Relaxed structures from a DFT study of interstitial H in amorphous In-Ga-Zn oxide (In:Ga:Zn = 2:2:1)

They can include metastable forms and reference structures, such as a clean host or a free molecule. Learned potentials proposed many of the starting structures, and made any amorphous part.

A periodic cell (Ga28HIn28O98Zn14, charge +1), relaxed in r2SCAN:
169
Lattice="12.9777 0 0 0 12.9777 0 0 0 12.9777" pbc="T T T"
O 5.206 5.705 0.134
Ga 9.251 10.746 0.107
O 7.817 7.778 0.153
Ga 6.198 11.102 0.166
Zn 4.844 3.64 0.399
O 6.005 12.903 0.408
Zn 2.107 2.457 0.495
In 3.32 6.574 0.491
In 12.667 10.145 0.611
O 9.445 3.752 0.698
In 10.916 5.174 0.675
Ga 9.593 7.848 0.81
O 1.841 9.965 0.87
O 3.456 1.163 0.956
O 4.692 10.282 1.029
O 12.754 12.291 1.132
O 9.095 0.774 1.155
O 10.219 9.568 1.217
O 7.73 10.823 1.184
In 6.52 6.737 1.488
Ga 0.519 6.882 1.631
O 12.533 8.402 1.819
O 12.497 5.396 1.998
O 9.919 6.506 2.022
In 7.304 0.134 2.14
O 4.654 7.525 2.109
O 1.674 3.242 2.216
O 4.659 3.652 2.338
O 2.188 6.545 2.322
In 9.574 2.474 2.372
O 7.199 4.999 2.403
Zn 3.859 0.319 2.569
O 11.656 2.616 2.567
Ga 4.758 9.304 2.619
Ga 2.024 10.405 2.668
Ga 0.046 3.852 2.779
O 7.529 2.13 2.962
O 7.59 7.704 3.033
Zn 8.104 9.786 2.973
Ga 12.591 12.333 3.012
Ga 6.345 3.552 3.064
O 0.278 10.576 3.156
Ga 3.137 3.343 3.328
O 5.591 0.034 3.362
In 11.421 9.396 3.419
O 2.723 11.945 3.395
O 10.981 11.615 3.52
In 8.765 5.846 3.569
O 3.183 9.319 3.641
O 6.087 9.771 3.737
O 8.098 11.801 3.732
In 3.373 6.73 3.961
O 0.167 0.664 4.147
O 3.414 1.703 4.158
O 9.403 3.9 4.165
O 9.55 9.217 4.21
O 9.855 1.186 4.415
O -0.001 3.929 4.613
O 2.919 4.628 4.619
Ga 9.659 12.316 4.584
In 11.723 2.086 4.694
Zn 6.436 11.485 4.733
O 6.134 3.333 4.922
O 5.172 6.561 4.952
In 6.743 7.944 4.99
O 12.352 8.197 4.985
Zn 1.786 1.097 5.072
In 5.264 1.222 5.139
In 8.278 2.441 5.255
In 3.329 11.177 5.273
O 8.1 6.339 5.474
O 2.562 7.397 5.778
O 7.206 0.808 5.889
Zn 5.536 4.905 5.905
Ga 0.999 8.332 5.913
O 5.072 12.143 5.934
Zn 9.184 9.865 6.001
H 3.864 8.81 6.107
Ga 12.354 4.548 6.244
O 7.248 9.62 6.157
O 1.548 10.061 6.232
Ga 2.365 4.091 6.349
O 9.703 11.694 6.323
O 2.201 12.639 6.357
O 10.978 5.765 6.518
Ga 11.455 7.55 6.509
O 11.674 2.885 6.63
O 4.157 9.628 6.561
O 1.86 2.347 6.656
In 8.902 5.124 6.906
O 11.991 12.91 7.048
O 0.927 5.045 7.117
O 8.815 3.125 7.186
O 3.893 4.718 7.213
Zn 3.853 6.717 7.193
O 10.117 8.581 7.172
In 0.543 11.643 7.211
O 4.843 1.638 7.303
O 5.639 7.53 7.519
O 0.072 7.767 7.456
O 6.539 4.787 7.665
In 6.569 0.346 7.815
In 6.045 9.623 7.85
Ga 10.303 12.56 7.945
In 2.985 0.924 7.957
In 12.505 1.762 8.141
In 2.743 9.708 8.247
O 8.522 0.002 8.541
O 8.421 6.424 8.525
In 5.236 3.331 8.552
Ga 6.535 6.382 8.605
In 1.057 6.424 8.736
O 2.84 7.577 8.734
Ga 9.199 8.157 8.658
O 0.948 10.5 8.936
O 6.284 11.529 8.874
O 3.377 11.938 8.914
O 1.147 0.58 8.992
O 10.729 1.141 9.029
In 8.958 2.246 9.145
O 7.806 9.254 9.139
O 6.77 1.999 9.321
O 10.443 11.173 9.308
O 4.51 9.606 9.409
O 3.209 2.556 9.617
O 12.912 3.021 9.772
In 8.295 11.315 9.91
O 10.15 3.895 9.985
O 4.901 4.709 10.108
O 10.029 7.514 10.128
Ga 4.809 11.389 10.155
O 1.86 5.213 10.321
Zn 9.415 5.639 10.282
O 6.099 7.16 10.304
Zn 4.175 7.865 10.255
In 1.705 11.928 10.284
Zn 1.458 2.049 10.396
O 12.749 6.773 10.379
Ga 3.271 4.097 10.677
O 4.938 0.176 10.844
Ga 11.359 11.12 10.873
Ga 11.515 3.088 10.956
Ga 11.493 7.857 11.147
In 7.314 8.627 11.262
O 12.913 12.04 11.316
In 6.671 1.127 11.426
O 8.679 2.087 11.388
Zn 6.101 5.466 11.413
O 7.978 5.148 11.483
O 8.96 9.885 11.485
O 6.048 10.357 11.485
Ga 0.536 5.551 11.566
O 12.026 9.541 11.646
O 3.255 11.28 11.615
O 8.131 12.556 11.588
O 11.273 1.548 12.077
O 3.618 8.162 12.088
O 1.206 1.371 12.17
O 12.22 4.374 12.157
Ga 9.578 0.656 12.334
Ga 8.156 3.579 12.388
O 10.541 11.911 12.41
Zn 4.052 0.161 12.526
O 3.113 3.919 12.509
Ga 12.667 0.414 12.592
O 6.435 2.894 12.627
O 10.805 7.012 12.623
Ga 3.335 9.839 12.756
O 1.238 6.578 12.904

A periodic cell (Ga28HIn28O98Zn14, charge +1), relaxed in HSE06:
169
Lattice="12.9777 0 0 0 12.9777 0 0 0 12.9777" pbc="T T T"
O 5.155 5.721 0.139
O 7.772 7.743 0.138
Ga 9.249 10.706 0.12
Ga 6.212 11.151 0.147
Zn 4.841 3.665 0.385
O 6.017 12.946 0.405
Zn 2.107 2.412 0.499
In 3.335 6.687 0.533
In 12.772 10.173 0.596
O 9.457 3.755 0.679
In 10.931 5.168 0.672
Ga 9.537 7.799 0.82
O 1.896 9.988 0.899
O 3.359 1.043 0.977
O 4.719 10.322 1.037
O 9.101 0.796 1.146
O 12.751 12.287 1.125
O 7.724 10.872 1.169
O 10.077 9.508 1.297
In 6.508 6.723 1.491
Ga 0.522 6.909 1.634
O 12.522 8.433 1.772
O 12.517 5.414 1.982
O 9.91 6.458 2.016
In 7.324 0.151 2.124
O 4.681 7.563 2.103
O 1.681 3.259 2.212
O 4.669 3.6 2.324
In 9.579 2.486 2.355
O 7.175 4.99 2.395
O 2.194 6.665 2.35
Zn 3.866 0.309 2.602
O 11.657 2.647 2.557
Ga 4.798 9.335 2.621
Ga 2.057 10.419 2.704
Ga 0.056 3.872 2.774
Zn 8.17 9.801 2.942
O 7.546 2.131 2.951
O 7.613 7.679 3.01
Ga 12.604 12.325 3.01
Ga 6.348 3.531 3.059
O 0.295 10.57 3.132
Ga 3.145 3.342 3.323
O 5.619 0.065 3.359
In 11.427 9.397 3.405
O 11.005 11.605 3.526
O 2.718 11.955 3.457
In 8.753 5.81 3.551
O 3.241 9.356 3.656
O 6.149 9.777 3.719
O 8.125 11.826 3.71
In 3.375 6.744 3.991
O 0.163 0.673 4.131
O 9.396 3.88 4.134
O 3.433 1.713 4.164
O 9.573 9.218 4.218
O 9.876 1.188 4.425
O 12.956 3.953 4.603
O 2.919 4.643 4.597
Zn 6.424 11.531 4.65
Ga 9.679 12.318 4.579
In 11.731 2.102 4.667
O 6.142 3.34 4.914
O 5.188 6.591 4.936
In 6.781 7.941 4.945
O 12.356 8.208 4.992
Zn 1.795 1.084 5.061
In 5.273 1.24 5.149
In 8.299 2.444 5.254
In 3.336 11.191 5.316
O 8.093 6.301 5.449
O 2.561 7.417 5.787
O 7.205 0.845 5.9
Zn 5.56 4.932 5.896
Ga 0.992 8.337 5.932
O 5.089 12.153 5.904
Zn 9.181 9.851 6.006
H 3.87 8.829 6.128
O 7.261 9.522 6.199
Ga 2.38 4.099 6.337
Ga 12.365 4.537 6.255
O 1.546 10.06 6.258
O 9.697 11.685 6.31
O 2.196 12.642 6.375
O 10.985 5.755 6.52
Ga 11.453 7.544 6.508
O 1.905 2.354 6.62
O 11.724 2.857 6.612
O 4.15 9.64 6.591
In 8.903 5.15 6.915
O 0.938 5.044 7.122
O 11.982 12.859 7.092
O 8.834 3.155 7.173
O 3.907 4.725 7.189
Zn 3.824 6.717 7.222
O 10.114 8.561 7.18
In 0.558 11.642 7.234
O 4.849 1.626 7.312
O 0.066 7.745 7.458
O 5.588 7.519 7.581
O 6.54 4.792 7.671
In 6.572 0.33 7.806
In 6.041 9.598 7.86
Ga 10.277 12.522 7.947
In 2.971 0.949 7.955
In 12.454 1.724 8.154
In 2.736 9.699 8.265
In 5.255 3.324 8.53
O 8.405 6.435 8.529
O 8.499 12.925 8.532
Ga 6.522 6.377 8.624
Ga 9.195 8.162 8.67
In 1.041 6.416 8.754
O 2.806 7.58 8.757
O 0.962 10.502 8.949
O 6.264 11.514 8.856
O 3.36 11.966 8.92
O 1.127 0.576 8.98
O 10.672 1.128 8.996
In 8.947 2.26 9.132
O 7.797 9.244 9.164
O 6.788 1.996 9.295
O 10.428 11.163 9.339
O 4.491 9.62 9.413
O 3.188 2.546 9.575
O 12.87 2.995 9.756
In 8.278 11.305 9.919
O 10.133 3.889 10.001
O 4.909 4.675 10.095
O 10.085 7.493 10.087
Ga 4.795 11.413 10.134
O 1.856 5.182 10.318
Zn 9.405 5.645 10.29
O 6.082 7.156 10.326
Zn 4.167 7.881 10.26
In 1.695 11.941 10.278
Zn 1.436 2.058 10.375
O 12.793 6.797 10.428
Ga 3.277 4.067 10.653
O 4.955 0.183 10.849
Ga 11.345 11.102 10.899
Ga 11.504 3.089 10.965
Ga 11.493 7.845 11.172
In 7.268 8.64 11.279
O 12.913 12.003 11.334
In 6.674 1.146 11.412
O 8.673 2.081 11.38
Zn 6.083 5.457 11.423
O 7.963 5.143 11.475
O 8.924 9.869 11.498
O 6.024 10.369 11.491
Ga 0.567 5.545 11.585
O 3.241 11.304 11.604
O 8.114 12.565 11.568
O 11.997 9.532 11.702
O 1.174 1.373 12.145
O 11.26 1.526 12.055
O 3.614 8.212 12.096
O 12.227 4.38 12.15
Ga 9.563 0.643 12.326
Ga 8.165 3.577 12.373
O 10.515 11.89 12.422
Zn 4.057 0.161 12.525
O 3.131 3.793 12.456
Ga 12.659 0.406 12.578
O 6.436 2.915 12.6
O 10.753 6.991 12.615
Ga 3.375 9.892 12.76
O 1.279 6.552 12.932

A periodic cell (Ga28HIn28O98Zn14, charge -1), relaxed in r2SCAN:
169
Lattice="12.9777 0 0 0 12.9777 0 0 0 12.9777" pbc="T T T"
O 5.266 5.684 0.075
O 7.847 7.791 0.098
Ga 9.255 10.743 0.082
Ga 6.199 11.034 0.245
Zn 4.917 3.669 0.376
Zn 2.156 2.429 0.526
In 3.326 6.467 0.464
O 6.005 12.833 0.489
In 12.657 10.104 0.61
O 9.46 3.713 0.7
In 10.884 5.186 0.654
Ga 9.621 7.879 0.753
O 1.824 9.925 0.892
O 3.32 0.985 1.028
O 9.083 0.688 1.12
O 10.313 9.585 1.146
O 4.68 10.211 1.069
O 12.736 12.283 1.122
O 7.768 10.756 1.205
In 6.532 6.775 1.433
Ga 0.529 6.846 1.61
O 12.575 8.378 1.865
O 12.451 5.395 1.989
O 9.85 6.534 1.987
O 4.643 7.459 2.042
In 7.266 0.173 2.177
O 1.672 3.255 2.218
In 9.628 2.341 2.285
O 4.679 3.584 2.314
O 2.175 6.342 2.281
O 7.216 5.067 2.403
O 11.629 2.651 2.617
Ga 4.701 9.214 2.647
Zn 3.824 0.24 2.666
Ga 2.009 10.293 2.723
Ga 0.054 3.878 2.785
O 7.628 2.211 2.947
Ga 6.377 3.602 3.043
O 7.465 7.804 3.039
Zn 8.024 9.797 3.01
Ga 12.599 12.348 2.997
O 0.264 10.594 3.148
Ga 3.144 3.314 3.337
O 5.599 0.167 3.422
In 11.42 9.423 3.425
O 2.893 11.711 3.485
O 10.968 11.677 3.487
In 8.688 6.044 3.611
O 3.068 9.031 3.55
O 8.071 11.852 3.748
O 5.943 9.819 3.806
In 3.268 6.747 3.951
O 0.205 0.679 4.118
O 3.328 1.649 4.124
O 9.537 9.288 4.175
O 9.845 1.26 4.388
O 12.969 3.949 4.607
O 9.249 4.221 4.58
Ga 9.655 12.363 4.567
In 11.764 2.073 4.735
O 3.012 4.529 4.699
O 6.136 3.391 4.867
Zn 6.469 11.507 4.851
O 5.064 6.599 4.959
O 12.313 8.268 5.002
In 6.596 8.037 5.104
Zn 1.778 1.107 5.172
In 5.212 1.321 5.185
In 8.248 2.498 5.29
In 3.435 11.094 5.427
O 8.179 6.687 5.523
O 2.34 7.235 5.735
Zn 5.272 4.848 5.864
Ga 0.982 8.397 5.913
O 7.164 0.908 5.968
Zn 9.187 9.891 5.996
O 5.118 12.248 6.018
O 7.239 9.832 6.117
Ga 12.358 4.57 6.246
O 1.52 10.119 6.164
O 9.741 11.746 6.301
O 2.297 12.657 6.408
Ga 2.41 4.036 6.469
O 11.02 5.818 6.522
Ga 11.474 7.596 6.539
O 11.612 2.926 6.62
O 1.616 2.344 6.745
In 8.94 5.136 6.666
O 4.176 9.619 6.689
O 4.389 2.296 6.893
Zn 3.895 7.016 6.985
O 12.067 12.949 6.994
O 8.783 3.175 7.221
O 0.901 4.983 7.18
O 10.142 8.649 7.184
O 3.788 4.964 7.296
In 0.618 11.677 7.258
O 5.801 7.611 7.37
O 6.485 4.822 7.534
O 0.085 7.807 7.476
In 6.008 9.699 7.83
In 6.572 0.3 7.86
Ga 10.372 12.62 7.916
In 3.137 0.906 7.989
In 12.652 1.822 8.058
In 2.821 9.711 8.278
O 8.567 0.026 8.533
H 4.915 0.579 8.52
In 5.245 3.378 8.478
Ga 6.591 6.397 8.462
O 8.48 6.35 8.45
Ga 9.201 8.097 8.614
In 1.146 6.426 8.684
O 2.893 7.587 8.722
O 0.956 10.457 8.935
O 1.233 0.527 8.988
O 10.817 1.194 8.955
O 6.377 11.469 8.996
O 3.391 11.795 8.995
In 9.004 2.262 9.094
O 7.839 9.218 9.101
O 6.796 2.072 9.301
O 10.504 11.216 9.281
O 4.593 9.537 9.505
O 3.207 2.529 9.664
O 12.961 2.996 9.782
In 8.368 11.296 9.877
O 10.184 3.866 10
O 4.938 4.614 10.145
O 10.032 7.483 10.106
Zn 9.418 5.595 10.189
O 6.142 7.107 10.202
Ga 4.85 11.313 10.23
O 1.91 5.227 10.34
O 12.772 6.754 10.322
Zn 4.189 7.795 10.255
In 1.736 11.859 10.302
Zn 1.484 1.979 10.402
Ga 3.286 4.068 10.693
Ga 11.407 11.107 10.848
Ga 11.553 3.059 10.942
O 4.95 0.096 10.952
Ga 11.518 7.835 11.092
In 7.318 8.621 11.189
In 6.675 1.126 11.345
Zn 6.164 5.457 11.34
O 12.942 12.039 11.32
O 8.695 2.059 11.357
O 8.036 5.132 11.491
Ga 0.533 5.541 11.527
O 8.984 9.872 11.46
O 12.06 9.521 11.608
O 6.052 10.292 11.573
O 8.122 12.536 11.566
O 3.256 11.217 11.678
O 11.268 1.533 12.082
O 12.212 4.377 12.146
O 3.619 8.089 12.096
O 1.17 1.426 12.202
Ga 9.573 0.621 12.285
Ga 8.185 3.546 12.363
O 10.548 11.899 12.365
O 3.148 3.92 12.549
Zn 4.075 0.07 12.624
Ga 12.676 0.408 12.592
O 10.864 7.032 12.616
O 6.482 2.831 12.652
Ga 3.331 9.76 12.788
O 1.223 6.571 12.877

A periodic cell (Ga28HIn28O98Zn14, charge -1), relaxed in HSE06:
169
Lattice="12.9777 0 0 0 12.9777 0 0 0 12.9777" pbc="T T T"
O 5.233 5.689 0.066
O 7.847 7.77 0.078
Ga 9.266 10.709 0.074
Ga 6.214 11.033 0.251
Zn 4.907 3.667 0.366
Zn 2.156 2.377 0.533
In 3.351 6.552 0.496
O 6.014 12.816 0.53
In 12.66 10.09 0.613
O 9.466 3.722 0.68
In 10.899 5.179 0.652
Ga 9.617 7.854 0.748
O 1.818 9.952 0.909
O 9.072 0.7 1.113
O 3.283 0.916 1.054
O 10.316 9.554 1.126
O 4.677 10.233 1.073
O 12.704 12.253 1.123
O 7.783 10.723 1.185
In 6.541 6.77 1.418
Ga 0.545 6.849 1.616
O 12.597 8.387 1.881
O 12.469 5.396 1.972
O 9.847 6.509 1.978
O 4.68 7.488 2.007
In 7.264 0.2 2.185
O 1.671 3.249 2.221
In 9.624 2.346 2.256
O 4.683 3.561 2.309
O 2.197 6.383 2.294
O 7.202 5.071 2.393
O 11.609 2.679 2.611
Ga 4.707 9.226 2.641
Zn 3.829 0.233 2.702
Ga 2.014 10.291 2.748
Ga 0.058 3.88 2.78
O 7.64 2.229 2.934
Ga 6.375 3.603 3.038
O 7.478 7.793 3.024
Zn 8.043 9.792 2.996
Ga 12.599 12.346 3.003
O 0.277 10.604 3.185
Ga 3.146 3.315 3.334
O 5.614 0.194 3.443
O 3.076 9.006 3.519
In 11.449 9.43 3.454
O 2.924 11.682 3.525
O 10.976 11.678 3.498
In 8.677 6.035 3.595
O 8.075 11.872 3.73
O 5.965 9.813 3.787
In 3.252 6.762 3.981
O 0.192 0.698 4.108
O 3.333 1.662 4.143
O 9.56 9.299 4.16
O 9.844 1.271 4.385
O 12.943 3.963 4.596
O 9.233 4.236 4.583
Ga 9.655 12.371 4.557
In 11.752 2.092 4.712
O 2.989 4.541 4.683
Zn 6.452 11.514 4.806
O 6.137 3.403 4.858
O 5.07 6.616 4.928
O 12.325 8.282 5.03
In 6.604 8.035 5.078
Zn 1.769 1.124 5.181
In 5.219 1.341 5.199
In 8.257 2.516 5.293
O 8.169 6.68 5.5
In 3.434 11.137 5.48
O 2.345 7.27 5.753
Zn 5.288 4.876 5.854
O 7.162 0.956 5.985
Ga 0.982 8.42 5.953
Zn 9.184 9.884 5.986
O 5.141 12.264 6.014
O 7.234 9.799 6.115
O 1.522 10.138 6.198
Ga 12.366 4.564 6.252
O 9.732 11.746 6.283
O 2.299 12.683 6.431
Ga 2.408 4.051 6.462
O 11.029 5.816 6.521
O 11.642 2.909 6.605
Ga 11.481 7.592 6.554
O 1.624 2.365 6.744
In 8.95 5.16 6.653
O 4.172 9.662 6.716
O 4.406 2.294 6.913
Zn 3.879 7.011 7.016
O 12.068 12.91 7.022
O 8.795 3.21 7.214
O 0.904 5.004 7.178
O 10.137 8.636 7.181
O 3.796 4.971 7.269
In 0.643 11.693 7.302
O 5.777 7.615 7.376
O 6.485 4.844 7.533
O 0.083 7.801 7.498
In 6.571 0.283 7.847
In 6.01 9.693 7.826
Ga 10.355 12.597 7.908
In 3.131 0.936 8.011
In 12.625 1.794 8.058
In 2.833 9.721 8.302
O 8.475 6.365 8.442
H 4.931 0.581 8.523
In 5.292 3.378 8.453
Ga 6.593 6.418 8.458
O 8.551 12.975 8.521
Ga 9.208 8.104 8.623
In 1.146 6.424 8.702
O 2.878 7.597 8.741
O 10.782 1.186 8.915
O 1.211 0.504 8.977
O 0.982 10.454 8.955
O 6.376 11.453 8.987
O 3.387 11.817 9.015
In 9.008 2.272 9.072
O 7.834 9.203 9.111
O 6.821 2.076 9.278
O 10.488 11.21 9.29
O 4.593 9.552 9.509
O 3.164 2.481 9.656
O 12.927 2.958 9.775
In 8.356 11.299 9.88
O 10.177 3.859 10.006
O 4.936 4.557 10.129
O 10.079 7.462 10.075
Zn 9.404 5.591 10.181
O 6.128 7.104 10.205
Ga 4.854 11.332 10.224
O 1.911 5.19 10.335
Zn 4.181 7.821 10.27
In 1.734 11.861 10.315
Zn 1.445 1.954 10.411
O 12.817 6.764 10.356
Ga 3.284 4.016 10.673
Ga 11.396 11.094 10.851
O 4.98 0.095 10.977
Ga 11.541 3.055 10.951
Ga 11.531 7.821 11.098
In 7.294 8.63 11.19
In 6.684 1.154 11.302
O 8.697 2.062 11.346
Zn 6.137 5.442 11.327
O 12.93 12.022 11.313
O 8.96 9.87 11.446
O 8.014 5.123 11.469
Ga 0.563 5.528 11.542
O 8.102 12.555 11.542
O 12.045 9.513 11.624
O 6.044 10.289 11.584
O 3.246 11.239 11.682
O 11.253 1.516 12.076
O 12.217 4.378 12.138
O 3.595 8.132 12.104
O 1.137 1.395 12.21
Ga 9.551 0.614 12.278
Ga 8.187 3.547 12.346
O 10.524 11.892 12.352
O 3.158 3.8 12.505
Ga 12.649 0.38 12.59
O 6.484 2.836 12.625
O 10.859 7.013 12.609
Zn 4.105 0.055 12.653
Ga 3.323 9.801 12.802
O 1.26 6.545 12.897

A periodic cell (Ga28HIn28O98Zn14, charge -1), relaxed in r2SCAN:
169
Lattice="12.9777 0 0 0 12.9777 0 0 0 12.9777" pbc="T T T"
Ga 9.228 10.703 0.014
O 5.211 5.677 0.119
O 7.783 7.773 0.117
Ga 6.176 11.062 0.251
Zn 4.891 3.65 0.389
O 6.041 12.875 0.423
Zn 2.154 2.44 0.547
In 3.298 6.511 0.452
In 10.905 5.166 0.605
In 12.659 10.152 0.603
O 9.45 3.737 0.693
Ga 9.58 7.838 0.729
O 1.823 9.945 0.917
O 3.342 1.006 1.032
O 9.071 0.783 1.117
O 4.659 10.257 1.091
O 10.213 9.543 1.152
O 7.753 10.766 1.168
O 12.767 12.29 1.182
In 6.507 6.739 1.475
Ga 0.488 6.872 1.578
O 12.524 8.402 1.824
O 9.864 6.493 1.947
O 12.458 5.388 1.959
O 4.625 7.468 2.077
In 7.288 0.163 2.156
O 1.674 3.235 2.243
O 4.635 3.569 2.333
O 2.144 6.445 2.264
In 9.581 2.467 2.363
O 7.144 5.003 2.414
O 11.674 2.596 2.547
Ga 4.709 9.228 2.645
Zn 3.81 0.231 2.66
Ga 1.992 10.32 2.74
Ga 0.038 3.86 2.757
O 7.526 2.151 2.968
O 7.555 7.711 3.046
Zn 8.078 9.784 2.986
Ga 12.598 12.314 3.041
Ga 6.31 3.548 3.091
O 0.253 10.553 3.219
O 5.577 0.065 3.372
Ga 3.127 3.3 3.37
In 11.355 9.411 3.424
O 10.947 11.637 3.421
In 8.738 5.862 3.54
O 2.781 11.794 3.516
O 3.112 9.131 3.621
O 6.035 9.753 3.728
O 8.074 11.834 3.714
In 3.243 6.737 3.939
O 0.194 0.658 4.141
O 9.387 3.924 4.119
O 3.373 1.664 4.222
O 9.855 1.218 4.347
O 9.501 9.34 4.281
Ga 9.661 12.339 4.522
O 12.966 3.957 4.587
In 11.743 2.075 4.681
O 2.923 4.582 4.66
Zn 6.48 11.413 4.8
O 6.085 3.359 4.94
O 5.015 6.659 5.025
In 6.712 7.974 5.049
O 12.248 8.224 4.996
Zn 1.78 1.004 5.157
In 5.258 1.188 5.169
In 8.271 2.466 5.229
O 8.079 6.379 5.437
In 3.379 11.049 5.408
O 2.296 7.25 5.718
O 7.222 0.829 5.881
Zn 5.313 4.917 5.934
Ga 0.895 8.373 5.924
O 5.113 12.118 5.96
O 7.199 9.771 6.085
Ga 12.3 4.579 6.201
Zn 9.155 10.015 6.166
O 1.47 10.077 6.251
O 9.851 11.823 6.265
Ga 2.325 4.037 6.398
O 2.26 12.594 6.445
O 10.91 5.762 6.465
Ga 11.377 7.544 6.522
O 11.619 2.916 6.579
O 1.71 2.289 6.741
O 4.134 9.569 6.699
Zn 3.949 7.489 6.781
In 8.804 5.156 6.895
O 12.1 0.051 6.979
O 0.868 4.977 7.143
O 9.993 8.516 7.144
O 8.774 3.157 7.155
O 4.85 1.57 7.326
O 3.877 4.459 7.251
In 0.543 11.663 7.304
O 5.822 7.623 7.377
O 12.973 7.753 7.466
O 6.49 4.856 7.627
In 6.634 0.357 7.822
In 6.024 9.732 7.831
Ga 10.422 12.707 7.916
In 3.004 0.898 8.039
In 12.665 1.88 8.044
H 8.763 10.55 8.064
In 2.784 9.773 8.3
O 8.637 0.173 8.495
In 5.262 3.324 8.499
O 8.401 6.368 8.57
Ga 6.502 6.451 8.58
O 2.881 7.615 8.645
In 1.145 6.431 8.66
Ga 9.103 8.155 8.666
O 6.328 11.576 8.938
O 1.13 0.525 9.049
O 10.87 1.297 8.986
O 0.971 10.503 9.009
O 3.414 11.941 8.995
In 9.005 2.275 9.103
O 7.558 8.946 9.214
O 6.79 2.01 9.308
O 10.733 11.372 9.295
O 4.539 9.609 9.493
O 3.15 2.458 9.667
In 8.464 11.277 9.736
O 12.973 3.078 9.758
O 10.152 3.91 9.984
O 10.102 7.502 10.028
O 4.946 4.499 10.188
Zn 4.098 7.838 10.238
Ga 4.858 11.376 10.227
O 1.945 5.236 10.312
Zn 9.411 5.655 10.271
O 12.808 6.767 10.318
O 5.949 7.058 10.298
Zn 1.415 2 10.445
In 1.755 11.922 10.355
Ga 3.27 4.016 10.681
O 4.948 0.178 10.901
Ga 11.525 3.041 10.884
Ga 11.49 11.153 10.89
Ga 11.535 7.845 11.074
In 7.186 8.623 11.255
In 6.721 1.095 11.372
O 8.703 2.071 11.367
Zn 6.116 5.409 11.388
O 8.924 9.844 11.393
O 8.002 5.144 11.518
Ga 0.544 5.516 11.492
O 0.057 11.976 11.501
O 8.196 12.513 11.469
O 12.052 9.519 11.629
O 5.975 10.334 11.581
O 3.274 11.276 11.689
O 11.283 1.507 12.041
O 12.213 4.356 12.1
O 3.58 8.145 12.1
O 1.16 1.439 12.237
Ga 9.587 0.616 12.3
Ga 8.169 3.547 12.378
O 10.567 11.871 12.413
O 3.128 3.887 12.533
Zn 4.102 0.147 12.595
O 6.465 2.836 12.649
O 10.804 7.004 12.551
Ga 12.679 0.426 12.667
Ga 3.322 9.817 12.797
O 1.207 6.551 12.858
